Relaxed surfaces of W2Ca9O9 (P4/nmm)

Miller indices refer to the conventional cell with roughly a = 3.4 Å, c = 49.3 Å. A slab's termination, or an adsorbate's site, needn't be the most stable one. Unless it was free, the lattice is the bulk crystal's, which may come from another functional.

A (001) slab (36 Ca, 36 O and 8 W atoms), relaxed in RPBE with the first 72 atoms held:
80
Lattice="3.4327 0 0 0 6.8655 0 0 0 65.2407" pbc="T T F"
W 2.575 2.575 10.439
W 2.575 6.007 10.439
W 0.858 0.858 11.598
W 0.858 4.291 11.598
O 0.858 0.858 13.787
Ca 2.575 2.575 13.766
O 0.858 4.291 13.787
Ca 2.575 6.007 13.766
Ca 0.858 0.858 16.25
O 2.575 2.575 16.25
Ca 0.858 4.291 16.25
O 2.575 6.007 16.25
O 0.858 0.858 18.699
Ca 2.575 2.575 18.7
O 0.858 4.291 18.699
Ca 2.575 6.007 18.7
Ca 0.858 0.858 21.156
O 2.575 2.575 21.156
Ca 0.858 4.291 21.156
O 2.575 6.007 21.156
O 0.858 0.858 23.612
Ca 2.575 2.575 23.612
O 0.858 4.291 23.612
Ca 2.575 6.007 23.612
Ca 0.858 0.858 26.068
O 2.575 2.575 26.068
Ca 0.858 4.291 26.068
O 2.575 6.007 26.068
O 0.858 0.858 28.524
Ca 2.575 2.575 28.524
O 0.858 4.291 28.524
Ca 2.575 6.007 28.524
Ca 0.858 0.858 30.98
O 2.575 2.575 30.98
Ca 0.858 4.291 30.98
O 2.575 6.007 30.98
O 0.858 0.858 33.436
Ca 2.575 2.575 33.436
O 0.858 4.291 33.436
Ca 2.575 6.007 33.436
Ca 0.858 0.858 35.892
O 2.575 2.575 35.892
Ca 0.858 4.291 35.892
O 2.575 6.007 35.892
O 0.858 0.858 38.348
Ca 2.575 2.575 38.348
O 0.858 4.291 38.348
Ca 2.575 6.007 38.348
Ca 0.858 0.858 40.805
O 2.575 2.575 40.805
Ca 0.858 4.291 40.805
O 2.575 6.007 40.805
O 0.858 0.858 43.261
Ca 2.575 2.575 43.261
O 0.858 4.291 43.261
Ca 2.575 6.007 43.261
Ca 0.858 0.858 45.717
O 2.575 2.575 45.717
Ca 0.858 4.291 45.717
O 2.575 6.007 45.717
O 0.858 0.858 48.172
Ca 2.575 2.575 48.173
O 0.858 4.291 48.172
Ca 2.575 6.007 48.173
Ca 0.858 0.858 50.629
O 2.575 2.575 50.63
Ca 0.858 4.291 50.629
O 2.575 6.007 50.63
O 0.858 0.858 53.078
Ca 2.575 2.575 53.078
O 0.858 4.291 53.078
Ca 2.575 6.007 53.078
W 2.575 6.007 7.964
W 0.858 1.024 8.896
W 0.858 4.125 8.896
O 2.575 6.007 55.395
O 2.575 2.575 55.612
Ca 0.858 0.683 55.659
Ca 0.858 4.466 55.659
W 2.575 2.575 57.467

A (001) slab (36 Ca, 36 O and 8 W atoms), relaxed in RPBE with the first 75 atoms held:
80
Lattice="3.4327 0 0 0 6.8655 0 0 0 65.2407" pbc="T T F"
W 2.575 2.575 6.524
Ca 0.858 0.683 8.332
Ca 0.858 4.466 8.332
O 2.575 2.575 8.379
O 2.575 6.007 8.596
O 0.858 0.858 10.913
Ca 2.575 2.575 10.913
O 0.858 4.291 10.913
Ca 2.575 6.007 10.913
Ca 0.858 0.858 13.362
O 2.575 2.575 13.361
Ca 0.858 4.291 13.362
O 2.575 6.007 13.361
O 0.858 0.858 15.818
Ca 2.575 2.575 15.818
O 0.858 4.291 15.818
Ca 2.575 6.007 15.818
Ca 0.858 0.858 18.274
O 2.575 2.575 18.274
Ca 0.858 4.291 18.274
O 2.575 6.007 18.274
O 0.858 0.858 20.73
Ca 2.575 2.575 20.73
O 0.858 4.291 20.73
Ca 2.575 6.007 20.73
Ca 0.858 0.858 23.186
O 2.575 2.575 23.186
Ca 0.858 4.291 23.186
O 2.575 6.007 23.186
O 0.858 0.858 25.642
Ca 2.575 2.575 25.642
O 0.858 4.291 25.642
Ca 2.575 6.007 25.642
Ca 0.858 0.858 28.098
O 2.575 2.575 28.098
Ca 0.858 4.291 28.098
O 2.575 6.007 28.098
O 0.858 0.858 30.555
Ca 2.575 2.575 30.555
O 0.858 4.291 30.555
Ca 2.575 6.007 30.555
Ca 0.858 0.858 33.011
O 2.575 2.575 33.011
Ca 0.858 4.291 33.011
O 2.575 6.007 33.011
O 0.858 0.858 35.467
Ca 2.575 2.575 35.467
O 0.858 4.291 35.467
Ca 2.575 6.007 35.467
Ca 0.858 0.858 37.923
O 2.575 2.575 37.923
Ca 0.858 4.291 37.923
O 2.575 6.007 37.923
O 0.858 0.858 40.379
Ca 2.575 2.575 40.379
O 0.858 4.291 40.379
Ca 2.575 6.007 40.379
Ca 0.858 0.858 42.835
O 2.575 2.575 42.835
Ca 0.858 4.291 42.835
O 2.575 6.007 42.835
O 0.858 0.858 45.292
Ca 2.575 2.575 45.291
O 0.858 4.291 45.292
Ca 2.575 6.007 45.291
Ca 0.858 0.858 47.74
O 2.575 2.575 47.74
Ca 0.858 4.291 47.74
O 2.575 6.007 47.74
O 0.858 0.858 50.204
Ca 2.575 2.575 50.224
O 0.858 4.291 50.204
Ca 2.575 6.007 50.224
W 0.858 0.858 52.393
W 0.858 4.291 52.393
W 2.575 6.007 53.499
W 2.575 2.575 53.666
W 0.858 0.985 55.107
W 0.858 4.165 55.107
W 2.575 6.007 56.024

A (001) slab with H2O added as an adsorbate (72 Ca, 2 H, 73 O and 16 W atoms), relaxed in RPBE with the first 150 atoms held:
163
Lattice="6.8655 0 0 0 6.8655 0 0 0 65.2407" pbc="T T F"
W 2.575 6.007 6.714
W 6.007 6.007 6.714
W 0.858 1.024 7.646
W 4.291 1.024 7.646
W 0.858 4.125 7.646
W 4.291 4.125 7.646
W 2.575 2.575 9.189
W 6.007 2.575 9.189
W 2.575 6.007 9.189
W 6.007 6.007 9.189
W 0.858 0.858 10.348
W 4.291 0.858 10.348
W 0.858 4.291 10.348
W 4.291 4.291 10.348
O 0.858 0.858 12.537
O 4.291 0.858 12.537
Ca 2.575 2.575 12.516
Ca 6.007 2.575 12.516
O 0.858 4.291 12.537
O 4.291 4.291 12.537
Ca 2.575 6.007 12.516
Ca 6.007 6.007 12.516
Ca 0.858 0.858 15
Ca 4.291 0.858 15
O 2.575 2.575 15
O 6.007 2.575 15
Ca 0.858 4.291 15
Ca 4.291 4.291 15
O 2.575 6.007 15
O 6.007 6.007 15
O 0.858 0.858 17.449
O 4.291 0.858 17.449
Ca 2.575 2.575 17.45
Ca 6.007 2.575 17.45
O 0.858 4.291 17.449
O 4.291 4.291 17.449
Ca 2.575 6.007 17.45
Ca 6.007 6.007 17.45
Ca 0.858 0.858 19.906
Ca 4.291 0.858 19.906
O 2.575 2.575 19.906
O 6.007 2.575 19.906
Ca 0.858 4.291 19.906
Ca 4.291 4.291 19.906
O 2.575 6.007 19.906
O 6.007 6.007 19.906
O 0.858 0.858 22.362
O 4.291 0.858 22.362
Ca 2.575 2.575 22.362
Ca 6.007 2.575 22.362
O 0.858 4.291 22.362
O 4.291 4.291 22.362
Ca 2.575 6.007 22.362
Ca 6.007 6.007 22.362
Ca 0.858 0.858 24.818
Ca 4.291 0.858 24.818
O 2.575 2.575 24.818
O 6.007 2.575 24.818
Ca 0.858 4.291 24.818
Ca 4.291 4.291 24.818
O 2.575 6.007 24.818
O 6.007 6.007 24.818
O 0.858 0.858 27.274
O 4.291 0.858 27.274
Ca 2.575 2.575 27.274
Ca 6.007 2.575 27.274
O 0.858 4.291 27.274
O 4.291 4.291 27.274
Ca 2.575 6.007 27.274
Ca 6.007 6.007 27.274
Ca 0.858 0.858 29.73
Ca 4.291 0.858 29.73
O 2.575 2.575 29.73
O 6.007 2.575 29.73
Ca 0.858 4.291 29.73
Ca 4.291 4.291 29.73
O 2.575 6.007 29.73
O 6.007 6.007 29.73
O 0.858 0.858 32.186
O 4.291 0.858 32.186
Ca 2.575 2.575 32.186
Ca 6.007 2.575 32.186
O 0.858 4.291 32.186
O 4.291 4.291 32.186
Ca 2.575 6.007 32.186
Ca 6.007 6.007 32.186
Ca 0.858 0.858 34.642
Ca 4.291 0.858 34.642
O 2.575 2.575 34.642
O 6.007 2.575 34.642
Ca 0.858 4.291 34.642
Ca 4.291 4.291 34.642
O 2.575 6.007 34.642
O 6.007 6.007 34.642
O 0.858 0.858 37.098
O 4.291 0.858 37.098
Ca 2.575 2.575 37.098
Ca 6.007 2.575 37.098
O 0.858 4.291 37.098
O 4.291 4.291 37.098
Ca 2.575 6.007 37.098
Ca 6.007 6.007 37.098
Ca 0.858 0.858 39.555
Ca 4.291 0.858 39.555
O 2.575 2.575 39.555
O 6.007 2.575 39.555
Ca 0.858 4.291 39.555
Ca 4.291 4.291 39.555
O 2.575 6.007 39.555
O 6.007 6.007 39.555
O 0.858 0.858 42.011
O 4.291 0.858 42.011
Ca 2.575 2.575 42.011
Ca 6.007 2.575 42.011
O 0.858 4.291 42.011
O 4.291 4.291 42.011
Ca 2.575 6.007 42.011
Ca 6.007 6.007 42.011
Ca 0.858 0.858 44.467
Ca 4.291 0.858 44.467
O 2.575 2.575 44.467
O 6.007 2.575 44.467
Ca 0.858 4.291 44.467
Ca 4.291 4.291 44.467
O 2.575 6.007 44.467
O 6.007 6.007 44.467
O 0.858 0.858 46.922
O 4.291 0.858 46.922
Ca 2.575 2.575 46.923
Ca 6.007 2.575 46.923
O 0.858 4.291 46.922
O 4.291 4.291 46.922
Ca 2.575 6.007 46.923
Ca 6.007 6.007 46.923
Ca 0.858 0.858 49.379
Ca 4.291 0.858 49.379
O 2.575 2.575 49.38
O 6.007 2.575 49.38
Ca 0.858 4.291 49.379
Ca 4.291 4.291 49.379
O 2.575 6.007 49.38
O 6.007 6.007 49.38
O 0.858 0.858 51.828
O 4.291 0.858 51.828
Ca 2.575 2.575 51.828
Ca 6.007 2.575 51.828
O 0.858 4.291 51.828
O 4.291 4.291 51.828
Ca 2.575 6.007 51.828
Ca 6.007 6.007 51.828
O 5.959 6.006 54.14
O 2.626 6.005 54.153
Ca 0.859 0.7 54.257
Ca 0.862 4.44 54.257
Ca 4.293 0.768 54.412
O 2.513 2.58 54.438
O 6.057 2.577 54.373
Ca 4.297 4.381 54.399
W 1.899 2.557 56.416
W 6.534 2.57 56.358
H 4.824 2.349 58.385
O 5.798 2.458 58.499
H 6.121 1.613 58.866

A (001) slab with H2O added as an adsorbate (72 Ca, 2 H, 73 O and 16 W atoms), relaxed in RPBE with the first 150 atoms held:
163
Lattice="6.8655 0 0 0 6.8655 0 0 0 65.2407" pbc="T T F"
W 2.575 6.007 6.714
W 6.007 6.007 6.714
W 0.858 1.024 7.646
W 4.291 1.024 7.646
W 0.858 4.125 7.646
W 4.291 4.125 7.646
W 2.575 2.575 9.189
W 6.007 2.575 9.189
W 2.575 6.007 9.189
W 6.007 6.007 9.189
W 0.858 0.858 10.348
W 4.291 0.858 10.348
W 0.858 4.291 10.348
W 4.291 4.291 10.348
O 0.858 0.858 12.537
O 4.291 0.858 12.537
Ca 2.575 2.575 12.516
Ca 6.007 2.575 12.516
O 0.858 4.291 12.537
O 4.291 4.291 12.537
Ca 2.575 6.007 12.516
Ca 6.007 6.007 12.516
Ca 0.858 0.858 15
Ca 4.291 0.858 15
O 2.575 2.575 15
O 6.007 2.575 15
Ca 0.858 4.291 15
Ca 4.291 4.291 15
O 2.575 6.007 15
O 6.007 6.007 15
O 0.858 0.858 17.449
O 4.291 0.858 17.449
Ca 2.575 2.575 17.45
Ca 6.007 2.575 17.45
O 0.858 4.291 17.449
O 4.291 4.291 17.449
Ca 2.575 6.007 17.45
Ca 6.007 6.007 17.45
Ca 0.858 0.858 19.906
Ca 4.291 0.858 19.906
O 2.575 2.575 19.906
O 6.007 2.575 19.906
Ca 0.858 4.291 19.906
Ca 4.291 4.291 19.906
O 2.575 6.007 19.906
O 6.007 6.007 19.906
O 0.858 0.858 22.362
O 4.291 0.858 22.362
Ca 2.575 2.575 22.362
Ca 6.007 2.575 22.362
O 0.858 4.291 22.362
O 4.291 4.291 22.362
Ca 2.575 6.007 22.362
Ca 6.007 6.007 22.362
Ca 0.858 0.858 24.818
Ca 4.291 0.858 24.818
O 2.575 2.575 24.818
O 6.007 2.575 24.818
Ca 0.858 4.291 24.818
Ca 4.291 4.291 24.818
O 2.575 6.007 24.818
O 6.007 6.007 24.818
O 0.858 0.858 27.274
O 4.291 0.858 27.274
Ca 2.575 2.575 27.274
Ca 6.007 2.575 27.274
O 0.858 4.291 27.274
O 4.291 4.291 27.274
Ca 2.575 6.007 27.274
Ca 6.007 6.007 27.274
Ca 0.858 0.858 29.73
Ca 4.291 0.858 29.73
O 2.575 2.575 29.73
O 6.007 2.575 29.73
Ca 0.858 4.291 29.73
Ca 4.291 4.291 29.73
O 2.575 6.007 29.73
O 6.007 6.007 29.73
O 0.858 0.858 32.186
O 4.291 0.858 32.186
Ca 2.575 2.575 32.186
Ca 6.007 2.575 32.186
O 0.858 4.291 32.186
O 4.291 4.291 32.186
Ca 2.575 6.007 32.186
Ca 6.007 6.007 32.186
Ca 0.858 0.858 34.642
Ca 4.291 0.858 34.642
O 2.575 2.575 34.642
O 6.007 2.575 34.642
Ca 0.858 4.291 34.642
Ca 4.291 4.291 34.642
O 2.575 6.007 34.642
O 6.007 6.007 34.642
O 0.858 0.858 37.098
O 4.291 0.858 37.098
Ca 2.575 2.575 37.098
Ca 6.007 2.575 37.098
O 0.858 4.291 37.098
O 4.291 4.291 37.098
Ca 2.575 6.007 37.098
Ca 6.007 6.007 37.098
Ca 0.858 0.858 39.555
Ca 4.291 0.858 39.555
O 2.575 2.575 39.555
O 6.007 2.575 39.555
Ca 0.858 4.291 39.555
Ca 4.291 4.291 39.555
O 2.575 6.007 39.555
O 6.007 6.007 39.555
O 0.858 0.858 42.011
O 4.291 0.858 42.011
Ca 2.575 2.575 42.011
Ca 6.007 2.575 42.011
O 0.858 4.291 42.011
O 4.291 4.291 42.011
Ca 2.575 6.007 42.011
Ca 6.007 6.007 42.011
Ca 0.858 0.858 44.467
Ca 4.291 0.858 44.467
O 2.575 2.575 44.467
O 6.007 2.575 44.467
Ca 0.858 4.291 44.467
Ca 4.291 4.291 44.467
O 2.575 6.007 44.467
O 6.007 6.007 44.467
O 0.858 0.858 46.922
O 4.291 0.858 46.922
Ca 2.575 2.575 46.923
Ca 6.007 2.575 46.923
O 0.858 4.291 46.922
O 4.291 4.291 46.922
Ca 2.575 6.007 46.923
Ca 6.007 6.007 46.923
Ca 0.858 0.858 49.379
Ca 4.291 0.858 49.379
O 2.575 2.575 49.38
O 6.007 2.575 49.38
Ca 0.858 4.291 49.379
Ca 4.291 4.291 49.379
O 2.575 6.007 49.38
O 6.007 6.007 49.38
O 0.858 0.858 51.828
O 4.291 0.858 51.828
Ca 2.575 2.575 51.828
Ca 6.007 2.575 51.828
O 0.858 4.291 51.828
O 4.291 4.291 51.828
Ca 2.575 6.007 51.828
Ca 6.007 6.007 51.828
O 2.563 6.006 54.129
O 6.019 6.005 54.128
Ca 4.292 0.693 54.257
Ca 4.291 4.434 54.252
Ca 0.86 0.743 54.453
O 2.627 2.58 54.471
O 5.957 2.581 54.466
Ca 0.858 4.47 54.577
W 3.177 2.554 56.401
W 5.416 2.553 56.398
O 0.857 6.199 56.642
H 1.641 6.546 57.118
H 0.079 6.568 57.114

A (001) slab (72 Ca, 72 O and 16 W atoms), relaxed in RPBE with the first 150 atoms held:
160
Lattice="6.8655 0 0 0 6.8655 0 0 0 65.2407" pbc="T T F"
W 2.575 6.007 6.714
W 6.007 6.007 6.714
W 0.858 1.024 7.646
W 4.291 1.024 7.646
W 0.858 4.125 7.646
W 4.291 4.125 7.646
W 2.575 2.575 9.189
W 6.007 2.575 9.189
W 2.575 6.007 9.189
W 6.007 6.007 9.189
W 0.858 0.858 10.348
W 4.291 0.858 10.348
W 0.858 4.291 10.348
W 4.291 4.291 10.348
O 0.858 0.858 12.537
O 4.291 0.858 12.537
Ca 2.575 2.575 12.516
Ca 6.007 2.575 12.516
O 0.858 4.291 12.537
O 4.291 4.291 12.537
Ca 2.575 6.007 12.516
Ca 6.007 6.007 12.516
Ca 0.858 0.858 15
Ca 4.291 0.858 15
O 2.575 2.575 15
O 6.007 2.575 15
Ca 0.858 4.291 15
Ca 4.291 4.291 15
O 2.575 6.007 15
O 6.007 6.007 15
O 0.858 0.858 17.449
O 4.291 0.858 17.449
Ca 2.575 2.575 17.45
Ca 6.007 2.575 17.45
O 0.858 4.291 17.449
O 4.291 4.291 17.449
Ca 2.575 6.007 17.45
Ca 6.007 6.007 17.45
Ca 0.858 0.858 19.906
Ca 4.291 0.858 19.906
O 2.575 2.575 19.906
O 6.007 2.575 19.906
Ca 0.858 4.291 19.906
Ca 4.291 4.291 19.906
O 2.575 6.007 19.906
O 6.007 6.007 19.906
O 0.858 0.858 22.362
O 4.291 0.858 22.362
Ca 2.575 2.575 22.362
Ca 6.007 2.575 22.362
O 0.858 4.291 22.362
O 4.291 4.291 22.362
Ca 2.575 6.007 22.362
Ca 6.007 6.007 22.362
Ca 0.858 0.858 24.818
Ca 4.291 0.858 24.818
O 2.575 2.575 24.818
O 6.007 2.575 24.818
Ca 0.858 4.291 24.818
Ca 4.291 4.291 24.818
O 2.575 6.007 24.818
O 6.007 6.007 24.818
O 0.858 0.858 27.274
O 4.291 0.858 27.274
Ca 2.575 2.575 27.274
Ca 6.007 2.575 27.274
O 0.858 4.291 27.274
O 4.291 4.291 27.274
Ca 2.575 6.007 27.274
Ca 6.007 6.007 27.274
Ca 0.858 0.858 29.73
Ca 4.291 0.858 29.73
O 2.575 2.575 29.73
O 6.007 2.575 29.73
Ca 0.858 4.291 29.73
Ca 4.291 4.291 29.73
O 2.575 6.007 29.73
O 6.007 6.007 29.73
O 0.858 0.858 32.186
O 4.291 0.858 32.186
Ca 2.575 2.575 32.186
Ca 6.007 2.575 32.186
O 0.858 4.291 32.186
O 4.291 4.291 32.186
Ca 2.575 6.007 32.186
Ca 6.007 6.007 32.186
Ca 0.858 0.858 34.642
Ca 4.291 0.858 34.642
O 2.575 2.575 34.642
O 6.007 2.575 34.642
Ca 0.858 4.291 34.642
Ca 4.291 4.291 34.642
O 2.575 6.007 34.642
O 6.007 6.007 34.642
O 0.858 0.858 37.098
O 4.291 0.858 37.098
Ca 2.575 2.575 37.098
Ca 6.007 2.575 37.098
O 0.858 4.291 37.098
O 4.291 4.291 37.098
Ca 2.575 6.007 37.098
Ca 6.007 6.007 37.098
Ca 0.858 0.858 39.555
Ca 4.291 0.858 39.555
O 2.575 2.575 39.555
O 6.007 2.575 39.555
Ca 0.858 4.291 39.555
Ca 4.291 4.291 39.555
O 2.575 6.007 39.555
O 6.007 6.007 39.555
O 0.858 0.858 42.011
O 4.291 0.858 42.011
Ca 2.575 2.575 42.011
Ca 6.007 2.575 42.011
O 0.858 4.291 42.011
O 4.291 4.291 42.011
Ca 2.575 6.007 42.011
Ca 6.007 6.007 42.011
Ca 0.858 0.858 44.467
Ca 4.291 0.858 44.467
O 2.575 2.575 44.467
O 6.007 2.575 44.467
Ca 0.858 4.291 44.467
Ca 4.291 4.291 44.467
O 2.575 6.007 44.467
O 6.007 6.007 44.467
O 0.858 0.858 46.922
O 4.291 0.858 46.922
Ca 2.575 2.575 46.923
Ca 6.007 2.575 46.923
O 0.858 4.291 46.922
O 4.291 4.291 46.922
Ca 2.575 6.007 46.923
Ca 6.007 6.007 46.923
Ca 0.858 0.858 49.379
Ca 4.291 0.858 49.379
O 2.575 2.575 49.38
O 6.007 2.575 49.38
Ca 0.858 4.291 49.379
Ca 4.291 4.291 49.379
O 2.575 6.007 49.38
O 6.007 6.007 49.38
O 0.858 0.858 51.828
O 4.291 0.858 51.828
Ca 2.575 2.575 51.828
Ca 6.007 2.575 51.828
O 0.858 4.291 51.828
O 4.291 4.291 51.828
Ca 2.575 6.007 51.828
Ca 6.007 6.007 51.828
O 2.627 6.007 54.145
O 5.956 6.007 54.146
Ca 0.859 0.694 54.262
Ca 0.859 4.455 54.262
Ca 4.292 0.758 54.422
O 2.517 2.575 54.397
O 6.066 2.575 54.397
Ca 4.292 4.39 54.419
W 1.98 2.575 56.346
W 6.608 2.575 56.347
